Relaxed crystal structures

SiSe3 (Cmcm), relaxed in r2SCAN+rVV10:
{"group": "Cmcm", "cell": {"a": 3.637, "b": 11.043, "c": 10.231}, "sites": [["Si", "4c", 0, 0.0329, 0.25], ["Se", "4c", 0, 0.666, 0.25], ["Se", "8f", 0, 0.0879, 0.5711]]}

SiSe3 (P21/c), relaxed in r2SCAN+rVV10:
{"group": "P2_1/c", "cell": {"a": 6.758, "b": 10.701, "c": 6.491, "beta": 94.57}, "sites": [["Si", "4e", 0.1308, 0.2198, 0.8645], ["Se", "4e", 0.9343, 0.3283, 0.0738], ["Se", "4e", 0.4122, 0.1717, 0.2923], ["Se", "4e", 0.2377, 0.0444, 0.0389]]}

SiSe3 (P21/c), relaxed in r2SCAN+rVV10:
{"group": "P2_1/c", "cell": {"a": 6.644, "b": 10.863, "c": 5.95, "beta": 91.32}, "sites": [["Si", "4e", 0.1236, 0.16, 0.9463], ["Se", "4e", 0.2597, 0.3351, 0.8018], ["Se", "4e", 0.7778, 0.1567, 0.9303], ["Se", "4e", 0.2564, 0.9905, 0.774]]}

SiSe3 (C2/m), relaxed in r2SCAN+rVV10:
{"group": "C2/m", "cell": {"a": 6.81, "b": 11.726, "c": 6.413, "beta": 115.93}, "sites": [["Si", "4i", 0.067, 0, 0.3222], ["Se", "8j", 0.1504, 0.1636, 0.1865], ["Se", "4i", 0.7178, 0, 0.2868]]}

SiSe3 (Cc), relaxed in r2SCAN+rVV10:
{"group": "Cc", "cell": {"a": 7.807, "b": 10.611, "c": 5.755, "beta": 117.4}, "sites": [["Si", "4a", 0.117, 0.9007, 0.026], ["Se", "4a", 0.2383, 0.0905, 0.9715], ["Se", "4a", 0.7828, 0.901, 0.7971], ["Se", "4a", 0.2389, 0.7226, 0.9292]]}

SiSe3 (Cc), relaxed in r2SCAN+rVV10:
{"group": "Cc", "cell": {"a": 11.72, "b": 6.444, "c": 6.439, "beta": 115.66}, "sites": [["Si", "4a", 0, 0.9466, 0.854], ["Se", "4a", 0.876, 0.1364, 0.9791], ["Se", "4a", 0.1782, 0.8707, 0.397], ["Se", "4a", 0.0661, 0.6545, 0.0737]]}

SiSe3 (P21/c), relaxed in r2SCAN+rVV10:
{"group": "P2_1/c", "cell": {"a": 11.398, "b": 6.439, "c": 6.463, "beta": 110.96}, "sites": [["Si", "4e", 0.2228, 0.1955, 0.7194], ["Se", "4e", 0.1008, 0.3873, 0.8651], ["Se", "4e", 0.3997, 0.1234, 0.234], ["Se", "4e", 0.2906, 0.905, 0.9301]]}

SiSe3 (P21), relaxed in r2SCAN+rVV10:
{"group": "P2_1", "cell": {"a": 14.987, "b": 5.802, "c": 5.486, "beta": 84.81}, "sites": [["Si", "2a", 0.1742, 0.2495, 0.205], ["Si", "2a", 0.1752, 0.75, 0.2054], ["Se", "2a", 0.2611, 0.0014, 0.4021], ["Se", "2a", 0.09, -0.0014, 0.0026], ["Se", "2a", 0.0911, 0.5004, 0.4522], ["Se", "2a", 0.2583, 0.4984, -0.0411], ["Se", "2a", 0.426, 0.5692, 0.4006], ["Se", "2a", 0.5321, 0.277, 0.2694]]}

Se (P41), relaxed in r2SCAN+rVV10:
{"group": "P4_1", "cell": {"a": 4.269, "c": 6.256}, "sites": [["Se", "4a", 0.2922, 0.0177, 0]]}

SiSe3 (Pc), relaxed in r2SCAN+rVV10:
{"group": "Pc", "cell": {"a": 17.797, "b": 8.438, "c": 6.036, "beta": 80.78}, "sites": [["Si", "2a", 0.0443, 0.8823, 0.0824], ["Si", "2a", 0.9594, 0.6148, 0.9376], ["Si", "2a", 0.6907, 0.8849, 0.4402], ["Si", "2a", 0.6035, 0.6171, 0.299], ["Se", "2a", 0.9165, 0.854, 0.0884], ["Se", "2a", 0.0876, 0.6441, 0.9308], ["Se", "2a", 0.0903, 0.1112, 0.9142], ["Se", "2a", 0.9124, 0.3875, 0.1077], ["Se", "2a", 0.5626, 0.859, 0.4447], ["Se", "2a", 0.7317, 0.6445, 0.2903], ["Se", "2a", 0.7376, 0.1127, 0.2703], ["Se", "2a", 0.5554, 0.3912, 0.4711], ["Se", "2a", 0.2688, 0.8465, 0.0722], ["Se", "2a", 0.268, 0.6618, 0.3794], ["Se", "2a", 0.3797, 0.6566, 0.5221], ["Se", "2a", 0.3818, 0.8415, 0.8272]]}

SiSe3 (P-1), relaxed in r2SCAN+rVV10:
{"group": "P-1", "cell": {"a": 27.694, "b": 7.724, "c": 6.249, "alpha": 90.29, "beta": 94.32, "gamma": 92.91}, "sites": [["Si", "2i", 0.0306, 0.1419, 0.0978], ["Si", "2i", 0.0306, 0.3698, 0.5983], ["Si", "2i", 0.2666, 0.1838, 0.8434], ["Si", "2i", 0.2666, 0.4126, 0.3441], ["Si", "2i", 0.2034, 0.9002, 0.6505], ["Si", "2i", 0.2045, 0.6731, 0.1504], ["Se", "2i", 0.948, 0.1124, 0.0463], ["Se", "2i", 0.948, 0.3686, 0.5446], ["Se", "2i", 0.0629, 0.3848, 0.9461], ["Se", "2i", 0.0632, 0.139, 0.445], ["Se", "2i", 0.1839, 0.1565, 0.7962], ["Se", "2i", 0.184, 0.4101, 0.2926], ["Se", "2i", 0.286, 0.9281, 0.6961], ["Se", "2i", 0.2871, 0.6755, 0.2021], ["Se", "2i", 0.2993, 0.4263, 0.6917], ["Se", "2i", 0.2999, 0.1822, 0.1907], ["Se", "2i", 0.1714, 0.6575, 0.8034], ["Se", "2i", 0.1709, 0.9025, 0.3033], ["Se", "2i", 0.4647, 0.1754, 1.0357], ["Se", "2i", 0.403, -0.0207, 0.8854], ["Se", "2i", 0.4293, 0.4448, 0.0255], ["Se", "2i", 0.4624, 0.6784, 0.5316], ["Se", "2i", 0.4033, 0.4745, 0.3738], ["Se", "2i", 0.4245, 0.944, 0.5306]]}

SiSe3 (Cmce), relaxed in r2SCAN+rVV10:
{"group": "Cmce", "cell": {"a": 11.083, "b": 11.174, "c": 28.704}, "sites": [["Si", "16g", 0.1304, 0.1641, 0.2078], ["Si", "16g", 0.131, 0.1077, 0.6185], ["Se", "8e", 0.25, 0.0377, 0.25], ["Se", "8f", 0, 0.0096, 0.3404], ["Se", "8f", 0, 0.0453, 0.1675], ["Se", "8f", 0, 0.2136, 0.5728], ["Se", "8f", 0, 0.2247, 0.7515], ["Se", "8f", 0, 0.2315, 0.9273], ["Se", "16g", 0.1658, 0.1509, 0.9667], ["Se", "16g", 0.2401, 0.0118, 0.0773], ["Se", "16g", 0.2411, 0.226, 0.8378]]}
